Relaxed structures from a DFT study of interstitial H near the interface of Al2O3 on 4H-SiC(0001)

They can include metastable forms and reference structures, such as a clean host or a free molecule. Learned potentials proposed many of the starting structures, and made any amorphous part.

A periodic cell (Al50C75H5O81Si75, net moment 1 μB), relaxed in HSE06:
286
Lattice="11.0974 0 0 -0.4268 11.0892 0 0.2194 0.2714 24.2736" pbc="T T T"
C 8.168 0.789 0.126
C 10.312 3.071 0.229
C 7.302 3.734 0.223
C 4.274 4.421 0.183
C 6.482 6.643 0.228
C 3.438 7.487 0.218
C 0.408 8.186 0.17
C 5.596 9.62 0.153
C 2.579 10.474 0.217
C 0.04 0.09 0.267
C 5.164 1.505 0.321
C 1.278 5.21 0.337
C 8.67 8.904 0.252
C 2.204 2.325 0.371
C 9.448 5.965 0.433
Si 6.477 0.254 0.803
Si 8.596 2.51 0.8
Si 4.736 6.174 0.757
Si 1.693 6.995 0.797
Si 6.888 8.392 0.79
Si 3.921 9.199 0.835
Si 0.864 9.887 0.827
Si 0.448 1.829 0.888
Si 5.597 3.256 0.853
Si 7.722 5.436 0.911
Si 8.992 10.673 0.859
Si 3.477 1.058 0.974
Si 2.624 4.044 1.002
Si 9.903 7.688 0.983
Si 10.697 4.731 1.053
C 6.457 0.29 2.728
C 8.589 2.515 2.733
C 4.723 6.222 2.705
C 1.728 6.908 2.724
C 6.898 8.431 2.715
Si 2.169 8.698 2.714
C 3.936 9.211 2.725
C 0.848 9.967 2.74
C 3.458 1.042 2.825
C 0.479 1.802 2.785
C 5.591 3.261 2.758
C 7.722 5.464 2.797
C 9.876 7.703 2.845
C 9.006 10.662 2.76
C 2.608 4.017 2.852
C 10.708 4.737 2.888
Si 1.739 0.555 3.424
Si 9.859 1.296 3.398
Si 6.882 2.02 3.369
Si 3.9 2.777 3.436
Si 8.987 4.228 3.436
Si 6.006 4.99 3.391
Si 3.036 5.753 3.417
Si 8.152 7.199 3.409
Si 5.179 7.942 3.357
Si 10.282 9.439 3.423
Si 7.303 10.156 3.379
Si 4.334 10.901 3.412
Si 0.899 3.507 3.465
Si 0.053 6.474 3.461
H 2.189 8.596 4.49
C 1.75 0.545 5.316
C 9.861 1.296 5.301
C 6.873 2.024 5.279
C 3.892 2.769 5.321
C 0.903 3.504 5.342
C 8.999 4.24 5.324
C 6.009 4.993 5.292
C 3.032 5.741 5.317
C 0.057 6.469 5.344
C 8.152 7.206 5.304
C 5.166 7.946 5.276
C 10.294 9.434 5.315
C 7.302 10.157 5.283
C 4.316 10.894 5.305
C 2.183 8.675 5.568
Si 6.453 0.299 5.919
Si 3.461 1.039 5.933
Si 0.471 1.778 5.945
Si 8.572 2.517 5.932
Si 5.604 3.265 5.923
Si 2.612 4.004 5.944
Si 7.72 5.482 5.928
Si 4.742 6.227 5.932
Si 9.861 7.706 5.937
Si 6.873 8.438 5.924
Si 9.004 10.661 5.926
Si 10.712 4.736 5.951
Si 1.749 6.922 6.021
Si 3.925 9.181 5.986
Si 0.878 9.933 5.991
C 6.443 0.296 7.807
C 3.462 1.042 7.817
C 0.477 1.776 7.83
C 8.568 2.519 7.821
C 5.608 3.27 7.811
C 2.613 4.001 7.832
C 10.714 4.735 7.835
C 7.732 5.489 7.81
C 4.745 6.226 7.823
C 9.863 7.707 7.815
C 6.869 8.439 7.815
C 9.003 10.661 7.814
C 1.753 6.931 7.886
C 3.903 9.179 7.866
C 0.896 9.914 7.862
Si 8.136 0.792 8.447
Si 5.175 1.541 8.431
Si 10.278 3.003 8.444
Si 4.325 4.496 8.447
Si 8.575 8.933 8.448
Si 2.191 2.275 8.456
Si 7.31 3.779 8.46
Si 1.324 5.211 8.491
Si 9.436 5.987 8.452
Si 6.457 6.712 8.462
Si 3.466 7.448 8.484
Si 0.467 8.176 8.479
Si 5.605 9.667 8.487
Si 2.61 10.417 8.478
Si 10.713 11.14 8.463
C 8.115 0.786 10.342
C 5.175 1.554 10.303
C 10.267 2.989 10.322
C 4.326 4.49 10.341
C 9.454 6.005 10.323
C 6.463 6.708 10.346
C 8.571 8.941 10.325
C 10.721 11.123 10.34
C 2.197 2.281 10.365
C 7.321 3.803 10.375
C 1.323 5.2 10.389
C 3.456 7.445 10.376
C 0.479 8.165 10.367
C 5.59 9.66 10.387
C 2.608 10.428 10.378
Si 0.471 1.768 10.913
Si 8.551 2.507 10.903
Si 5.622 3.27 10.925
Si 8.992 10.66 10.919
Si 6.402 0.302 10.991
Si 3.488 1.071 10.969
Si 2.626 4.003 10.959
Si 10.68 4.726 10.953
Si 7.783 5.548 11.041
Si 4.765 6.22 10.956
Si 1.75 6.919 10.984
Si 9.852 7.725 10.972
Si 6.874 8.424 11.009
Si 3.878 9.171 10.975
Si 0.903 9.885 10.969
H 0.502 1.732 12.387
H 4.742 6.184 12.447
O 10.56 4.662 12.533
O 6.176 0.364 12.621
O 3.634 1.167 12.644
O 8.431 2.444 12.564
O 5.615 3.199 12.596
O 2.786 4.021 12.637
O 1.833 6.874 12.646
O 9.742 7.901 12.624
O 6.908 8.287 12.605
O 3.756 9.268 12.625
O 0.886 9.685 12.612
O 9.064 10.735 12.551
O 7.991 5.718 12.667
Al 4.243 10.843 13.486
Al 4.031 2.919 13.558
Al 8.109 7.427 13.562
Al 9.355 4.091 13.671
Al 2.008 8.493 13.687
Al 10.159 9.435 13.699
Al 9.56 1.04 13.758
Al 6.905 2.358 13.751
Al 2.554 5.427 13.938
O 10.326 2.61 14.134
O 10.47 11.115 14.418
O 7.956 1.03 14.608
O 5.139 1.96 14.638
O 7.738 3.77 14.589
O 8.694 8.905 14.622
O 2.714 10.144 14.61
O 3.936 4.402 14.732
O 2.876 7.09 14.733
O 0.474 8.777 14.786
O 2.015 1.667 14.891
Al 1.082 11.043 14.883
O 1.266 4.549 14.958
Al 0.702 2.798 15.057
O 9.768 5.209 15.063
O 5.139 10.485 15.15
O 7.632 6.818 15.244
Al 7.952 5.135 15.726
Al 6.682 11.189 15.787
Al 0.143 5.488 15.98
Al 3.815 9.622 16.076
Al 4.74 1.376 16.245
Al 8.146 8.383 16.225
Al 4.441 4.396 16.418
Al 2.839 7.168 16.489
O 10.948 2.397 16.631
O 0.974 6.892 16.624
Al 0.373 8.621 16.612
O 0.576 10.679 16.63
O 6.226 4.38 16.759
O 4.524 8.012 16.83
O 6.396 1.388 16.895
O 2.307 8.888 16.862
O 7.365 10.017 16.897
O 3.466 11.127 17.037
O 4.05 2.776 17.133
O 9.702 8.458 17.154
O 8.879 5.069 17.323
O 3.251 5.538 17.265
Al 0.225 0.956 17.567
O 0.343 4.707 17.636
Al 6.842 2.952 17.697
Al 10.03 3.574 17.745
O 7.282 7.452 17.718
Al 1.912 10.454 17.863
O 8.523 2.632 18.083
Al 5.619 7.783 18.214
O 1.837 1.113 18.375
Al 1.877 5.173 18.41
Al 8.628 6.478 18.364
O 9.651 11.227 18.54
Al 3.276 2.118 18.574
O 0.577 9.058 18.623
Al 7.125 10.313 18.683
O 5.543 9.49 18.882
Al 9.895 9.061 18.972
O 10.628 2.612 19.216
O 2.375 3.561 19.197
Al 9.139 1.462 19.389
O 6.159 3.465 19.362
O 9.811 7.235 19.421
O 2.674 10.025 19.368
O 7.366 0.815 19.54
O 4.595 1.194 19.482
O 5.355 6.461 19.524
O 8.195 9.306 19.614
O 1.693 6.433 19.683
Al 4.301 10.471 19.665
O 8.123 5.512 19.77
Al 1.784 8.412 19.826
Al 6.465 5.12 19.955
Al 1.004 2.837 20.096
Al 5.912 2.055 20.456
O 3.406 8.144 20.557
Al 9.422 6.281 20.924
O 1.507 1.376 21.033
O 10.216 9.698 20.968
Al 4.42 6.904 21.079
O 9.605 1.168 21.186
O 0.658 4.171 21.176
Al 1.49 5.798 21.42
Al 8.519 9.191 21.411
O 4.524 10.325 21.426
Al 11.139 0.277 21.482
O 1.376 9.038 21.517
O 4.413 2.571 21.602
O 3.413 5.477 21.61
O 11.01 6.823 21.73
O 8.289 7.4 21.717
O 7.195 2.339 21.794
O 6.443 5.148 21.791
O 5.748 7.881 21.846
O 9.236 4.684 22.019
Al 3.034 9.334 22.006
O 7.275 10.371 21.951
Al 2.976 1.462 22.109
Al 8.26 0.948 22.381
Al 7.647 3.954 22.529
Al -0.026 8.512 22.506
Al 5.768 9.599 22.468
Al 3.934 4.071 22.624
Al 6.893 6.786 22.573
Al 10.829 4.192 22.732
O 2.748 10.977 22.991
O 0.34 0.41 23.131
O 3.548 8.029 23.075
O 9.348 9.156 23.127
O 2.608 2.814 23.19
O 1.219 5.223 23.207
H 5.358 1.776 23.501
H 9.718 6.279 23.619

A periodic cell (Al50C75H5O81Si75, charge -1), relaxed in HSE06:
286
Lattice="11.0974 0 0 -0.4268 11.0892 0 0.2194 0.2714 24.2736" pbc="T T T"
C 8.168 0.788 0.13
C 10.315 3.071 0.23
C 7.304 3.737 0.224
C 4.271 4.423 0.175
C 6.485 6.65 0.22
C 0.421 8.205 0.201
C 5.58 9.62 0.177
C 0.048 0.081 0.299
C 5.163 1.507 0.325
C 3.42 7.504 0.269
C 8.665 8.905 0.26
C 2.574 10.472 0.268
C 2.204 2.334 0.385
C 1.28 5.223 0.359
C 9.453 5.97 0.433
Si 6.474 0.254 0.816
Si 8.596 2.511 0.804
Si 4.74 6.174 0.763
Si 6.877 8.392 0.815
Si 0.451 1.831 0.899
Si 5.594 3.26 0.856
Si 7.723 5.443 0.913
Si 1.682 7.003 0.857
Si 3.911 9.21 0.893
Si 0.867 9.887 0.907
Si 8.992 10.67 0.869
Si 3.478 1.064 0.995
Si 2.628 4.056 1.027
Si 9.902 7.695 0.999
Si 10.7 4.733 1.062
C 6.467 0.292 2.732
C 8.592 2.512 2.733
C 4.767 6.178 2.657
C 1.681 6.946 2.727
C 6.866 8.424 2.728
C 3.886 9.252 2.735
C 3.46 1.066 2.836
C 0.485 1.797 2.79
C 5.597 3.253 2.759
C 7.731 5.46 2.796
C 0.922 9.9 2.792
C 9.012 10.657 2.765
C 2.617 4.055 2.867
C 10.706 4.726 2.891
C 9.856 7.701 2.85
Si 1.749 0.536 3.419
Si 9.863 1.293 3.397
Si 6.885 2.017 3.368
Si 3.893 2.804 3.437
Si 8.99 4.225 3.435
Si 6.014 4.984 3.377
Si 3.065 5.871 3.442
Si 8.131 7.206 3.408
Si 5.073 7.912 3.384
Si 2.246 8.613 3.431
Si 10.304 9.432 3.419
Si 7.299 10.138 3.379
Si 4.335 10.916 3.404
Si 0.92 3.514 3.463
Si 0.039 6.47 3.45
H 3.47 7.449 4.001
C 1.752 0.551 5.313
C 9.863 1.295 5.3
C 6.877 2.023 5.28
C 3.896 2.771 5.325
C 0.904 3.503 5.343
C 9 4.238 5.323
C 6.014 4.99 5.286
C 3.033 5.717 5.341
C 0.05 6.466 5.335
C 8.153 7.205 5.306
C 5.19 7.948 5.301
C 2.169 8.692 5.331
C 10.29 9.434 5.312
C 7.304 10.157 5.285
C 4.32 10.902 5.3
Si 6.452 0.297 5.911
Si 3.465 1.042 5.922
Si 0.475 1.779 5.936
Si 8.574 2.516 5.926
Si 5.606 3.267 5.916
Si 2.614 4.002 5.946
Si 10.715 4.739 5.942
Si 7.72 5.482 5.92
Si 4.743 6.226 5.93
Si 1.761 6.958 5.95
Si 9.862 7.704 5.924
Si 6.878 8.438 5.926
Si 3.892 9.171 5.926
Si 0.9 9.916 5.937
Si 9.005 10.658 5.917
C 6.444 0.296 7.803
C 3.463 1.044 7.813
C 0.478 1.776 7.825
C 8.57 2.518 7.819
C 5.611 3.269 7.81
C 2.614 3.997 7.837
C 10.716 4.736 7.83
C 7.734 5.487 7.808
C 4.75 6.223 7.826
C 1.755 6.949 7.84
C 9.864 7.708 7.809
C 6.875 8.438 7.82
C 3.888 9.178 7.828
C 0.904 9.908 7.827
C 9.004 10.66 7.809
Si 8.138 0.789 8.438
Si 5.175 1.54 8.422
Si 10.282 3.003 8.435
Si 4.326 4.495 8.442
Si 9.438 5.988 8.442
Si 8.578 8.933 8.442
Si 10.72 11.134 8.438
Si 2.191 2.274 8.451
Si 7.312 3.779 8.453
Si 1.329 5.223 8.462
Si 6.46 6.711 8.457
Si 3.464 7.451 8.456
Si 0.472 8.179 8.453
Si 5.596 9.662 8.461
Si 2.608 10.414 8.454
C 8.115 0.783 10.338
C 5.175 1.554 10.299
C 10.268 2.988 10.317
C 4.329 4.489 10.34
C 9.456 6.005 10.318
C 6.466 6.705 10.345
C 8.572 8.94 10.322
C 10.724 11.119 10.323
C 2.196 2.281 10.364
C 7.323 3.801 10.373
C 1.327 5.206 10.372
C 3.454 7.445 10.357
C 0.481 8.166 10.351
C 5.584 9.656 10.372
C 2.608 10.428 10.364
Si 0.47 1.764 10.901
Si 8.553 2.505 10.895
Si 5.623 3.268 10.918
Si 2.626 4.005 10.947
Si 10.686 4.727 10.94
Si 4.763 6.222 10.944
Si 8.995 10.658 10.906
Si 6.4 0.296 10.979
Si 3.488 1.07 10.96
Si 7.787 5.546 11.034
Si 1.751 6.923 10.968
Si 9.856 7.726 10.961
Si 6.874 8.423 10.998
Si 3.874 9.168 10.958
Si 0.904 9.885 10.952
H 0.489 1.719 12.377
H 4.731 6.196 12.435
O 10.573 4.66 12.523
O 9.071 10.738 12.542
O 6.172 0.35 12.612
O 3.636 1.166 12.64
O 8.435 2.442 12.561
O 5.619 3.197 12.593
O 2.786 4.024 12.632
O 1.835 6.878 12.634
O 9.746 7.903 12.617
O 6.912 8.286 12.598
O 3.747 9.261 12.613
O 0.883 9.689 12.599
O 8.004 5.71 12.666
Al 4.034 2.92 13.549
Al 4.239 10.836 13.473
Al 8.115 7.429 13.553
Al 9.558 1.05 13.745
Al 6.907 2.365 13.749
Al 9.357 4.103 13.657
Al 2.013 8.497 13.668
Al 10.157 9.444 13.684
Al 2.551 5.426 13.93
O 10.321 2.619 14.138
O 10.462 11.122 14.415
O 7.953 1.032 14.604
O 5.14 1.966 14.639
O 7.74 3.776 14.587
O 8.698 8.906 14.618
O 2.716 10.143 14.6
O 3.934 4.4 14.732
O 2.873 7.087 14.728
O 0.477 8.797 14.778
O 2.007 1.658 14.893
Al 1.074 11.032 14.878
O 1.266 4.545 14.959
Al 0.699 2.794 15.059
O 9.771 5.218 15.052
O 5.139 10.482 15.143
O 7.634 6.821 15.239
Al 7.963 5.14 15.721
Al 6.678 11.192 15.783
Al 0.142 5.485 15.98
Al 3.812 9.624 16.069
Al 4.735 1.381 16.243
Al 8.147 8.387 16.222
Al 4.436 4.393 16.42
Al 2.831 7.168 16.485
O 10.95 2.398 16.64
O 0.964 6.898 16.611
Al 0.367 8.627 16.605
O 0.572 10.677 16.63
O 6.22 4.375 16.765
O 4.519 8.013 16.831
O 2.301 8.888 16.849
O 6.393 1.39 16.895
O 7.36 10.018 16.893
O 3.461 11.129 17.025
O 4.041 2.774 17.137
O 9.7 8.464 17.156
O 8.888 5.077 17.316
O 3.244 5.538 17.265
Al 0.226 0.953 17.571
O 0.346 4.71 17.638
Al 6.839 2.95 17.708
O 7.281 7.452 17.713
Al 10.034 3.576 17.756
Al 1.912 10.446 17.86
O 8.523 2.642 18.095
Al 5.619 7.786 18.214
O 1.838 1.1 18.382
Al 1.877 5.168 18.423
Al 8.63 6.483 18.363
O 9.645 11.234 18.539
Al 3.273 2.11 18.582
O 0.578 9.063 18.627
Al 7.127 10.315 18.684
O 5.543 9.489 18.889
Al 9.897 9.067 18.988
O 10.629 2.617 19.231
O 2.369 3.553 19.205
O 2.693 10 19.348
Al 9.14 1.463 19.403
O 6.149 3.468 19.37
O 9.816 7.236 19.419
O 7.373 0.814 19.538
O 4.597 1.189 19.483
O 5.353 6.467 19.525
O 8.189 9.302 19.612
O 1.692 6.434 19.686
Al 4.305 10.466 19.686
O 8.125 5.513 19.762
Al 1.78 8.422 19.844
Al 6.468 5.126 19.959
Al 1.002 2.84 20.122
Al 5.892 2.067 20.477
O 3.381 8.134 20.603
Al 9.428 6.29 20.929
O 10.202 9.709 20.956
O 1.502 1.373 21.053
Al 4.419 6.899 21.087
O 9.606 1.168 21.204
O 0.664 4.182 21.19
Al 1.496 5.81 21.436
Al 8.514 9.193 21.419
O 4.507 10.325 21.445
Al 11.138 0.27 21.51
O 1.364 9.081 21.522
O 4.398 2.557 21.612
O 3.413 5.471 21.608
O 11.018 6.847 21.733
O 8.279 7.403 21.701
O 7.192 2.344 21.793
O 6.449 5.154 21.787
O 5.734 7.882 21.854
O 9.242 4.696 22.017
O 7.262 10.368 21.959
Al 2.963 1.446 22.148
Al 3.019 9.332 22.053
Al 8.25 0.947 22.394
Al 7.651 3.962 22.536
Al -0.013 8.529 22.544
Al 5.753 9.598 22.498
Al 3.917 4.066 22.639
Al 6.892 6.794 22.576
Al 10.834 4.21 22.748
O 2.737 10.964 23.037
O 3.53 8.041 23.122
O 9.345 9.143 23.128
O 0.369 0.343 23.157
O 2.591 2.817 23.198
O 1.223 5.248 23.22
H 5.356 1.771 23.506
H 9.724 6.292 23.62
